Relaxed crystal structures

BaOs2As2 (I4/mmm), relaxed in r2SCAN:
{"group": "I4/mmm", "cell": {"a": 4.148, "c": 12.604}, "sites": [["Ba", "2a", 0, 0, 0], ["Os", "4d", 0, 0.5, 0.25], ["As", "4e", 0, 0, 0.3515]]}

BaFe2B2 (I4/mmm), relaxed in r2SCAN:
{"group": "I4/mmm", "cell": {"a": 3.686, "c": 11.488}, "sites": [["Ba", "2a", 0, 0, 0], ["Fe", "4d", 0, 0.5, 0.25], ["B", "4e", 0, 0, 0.3136]]}

BaCo2P2 (I4/mmm), no spin, relaxed in r2SCAN:
{"group": "I4/mmm", "cell": {"a": 3.722, "c": 12.671}, "sites": [["Ba", "2a", 0, 0, 0], ["Co", "4d", 0, 0.5, 0.25], ["P", "4e", 0, 0, 0.342]]}
